Relaxed crystal structures

ScF3 (P6/mmm), relaxed in PBE0:
{"group": "P6/mmm", "cell": {"a": 7.842, "c": 4.033}, "sites": [["Sc", "3f", 0.5, 0, 0], ["F", "3g", 0.5, 0, 0.5], ["F", "6l", 0.2145, 0.429, 0]]}

ScF3 (Pm-3m), relaxed in PBE0:
{"group": "Pm-3m", "cell": {"a": 4.032}, "sites": [["Sc", "1a", 0, 0, 0], ["F", "3d", 0.5, 0, 0]]}

Li3ScF6 (P-3c1), relaxed in PBE0:
{"group": "P-3c1", "cell": {"a": 8.784, "c": 9.602}, "sites": [["Sc", "2b", 0, 0, 0], ["Sc", "4d", "1/3", "2/3", 0.2301], ["Li", "6f", 0.2961, 0, 0.25], ["Li", "12g", 0.3389, -0.0267, 0.9596], ["F", "12g", 0.1093, 0.2275, 0.1061], ["F", "12g", 0.4469, 0.2175, 0.1515], ["F", "12g", 0.1115, 0.5411, 0.1137]]}

ScAlF6 (Fm-3m), relaxed in PBE0:
{"group": "Fm-3m", "cell": {"a": 7.634}, "sites": [["Sc", "4a", 0, 0, 0], ["Al", "4b", 0.5, 0.5, 0.5], ["F", "24e", 0.2636, 0, 0]]}

Be3Sc2F12 (P213), relaxed in PBE0:
{"group": "P2_13", "cell": {"a": 10.171}, "sites": [["Sc", "4a", 0.3372, 0.3372, 0.3372], ["Sc", "4a", 0.611, 0.611, 0.611], ["Be", "12b", 0.207, 0.3764, 0.021], ["F", "12b", 0.2904, 0.2692, 0.953], ["F", "12b", 0.0596, 0.3367, 0.0226], ["F", "12b", 0.2221, 0.5061, 0.9432], ["F", "12b", 0.2532, 0.392, 0.1658]]}

KSc2F7 (Cmmm), relaxed in PBE0:
{"group": "Cmmm", "cell": {"a": 6.543, "b": 10.67, "c": 4.049}, "sites": [["K", "2d", 0, 0, 0.5], ["Sc", "4i", 0, 0.3075, 0], ["F", "2b", 0.5, 0, 0], ["F", "4j", 0, 0.2987, 0.5], ["F", "8p", 0.1894, 0.1459, 0]]}

YScF6 (Fm-3m), relaxed in PBE0:
{"group": "Fm-3m", "cell": {"a": 8.384}, "sites": [["Sc", "4a", 0, 0, 0], ["Y", "4b", 0.5, 0.5, 0.5], ["F", "24e", 0.2407, 0, 0]]}

LuScF6 (Fm-3m), relaxed in PBE0:
{"group": "Fm-3m", "cell": {"a": 8.316}, "sites": [["Sc", "4a", 0, 0, 0], ["Lu", "4b", 0.5, 0.5, 0.5], ["F", "24e", 0.2425, 0, 0]]}

Be2ScF7 (Pa-3), relaxed in PBE0:
{"group": "Pa-3", "cell": {"a": 8.391}, "sites": [["Sc", "4a", 0, 0, 0], ["Be", "8c", 0.3936, 0.3936, 0.3936], ["F", "4b", 0.5, 0.5, 0.5], ["F", "24d", 0.2168, 0.417, 0.4401]]}

Be2ScF7 (C2/c), relaxed in PBE0:
{"group": "C2/c", "cell": {"a": 8.004, "b": 10.236, "c": 8.509, "beta": 106.33}, "sites": [["Be", "8f", 0.1459, 0.1397, 0.1842], ["Sc", "4e", 0, 0.8455, 0.25], ["F", "4e", 0, 0.1991, 0.25], ["F", "8f", 0.0944, 0.1539, 0.9953], ["F", "8f", 0.1624, 0.0073, 0.7302], ["F", "8f", 0.1805, 0.2885, 0.7405]]}

Be2ScF7 (C2), relaxed in PBE0:
{"group": "C2", "cell": {"a": 6.828, "b": 8.009, "c": 4.722, "beta": 102.46}, "sites": [["Sc", "2a", 0, 0.309, 0], ["Be", "4c", 0.1886, -0.0479, 0.414], ["F", "2b", 0, 0.8768, 0.5], ["F", "4c", 0.3524, 0.9695, 0.6975], ["F", "4c", 0.1317, 0.1234, 0.2647], ["F", "4c", 0.2693, 0.837, 0.201]]}

Be3Sc2F12 (Pbcn), relaxed in PBE0:
{"group": "Pbcn", "cell": {"a": 12.445, "b": 8.897, "c": 8.976}, "sites": [["Sc", "8d", 0.3835, 0.2497, 0.4656], ["Be", "4c", 0, 0.4686, 0.25], ["Be", "8d", 0.3548, 0.3918, 0.1115], ["F", "8d", 0.1441, 0.064, 0.0875], ["F", "8d", 0.0642, 0.3674, 0.1423], ["F", "8d", 0.2658, 0.3218, 0.0126], ["F", "8d", 0.4208, 0.0698, 0.3382], ["F", "8d", 0.4654, 0.3257, 0.0672], ["F", "8d", 0.3343, 0.3551, 0.2781]]}

Be3Sc2F12 (R-3c), relaxed in PBE0:
{"group": "R-3c", "cell": {"a": 8.854, "c": 22.842}, "sites": [["Sc", "12c", 0, 0, 0.1432], ["Be", "18e", 0.2836, 0, 0.25], ["F", "36f", 0.1669, -0.0302, 0.1957], ["F", "36f", 0.2014, 0.1713, 0.094]]}
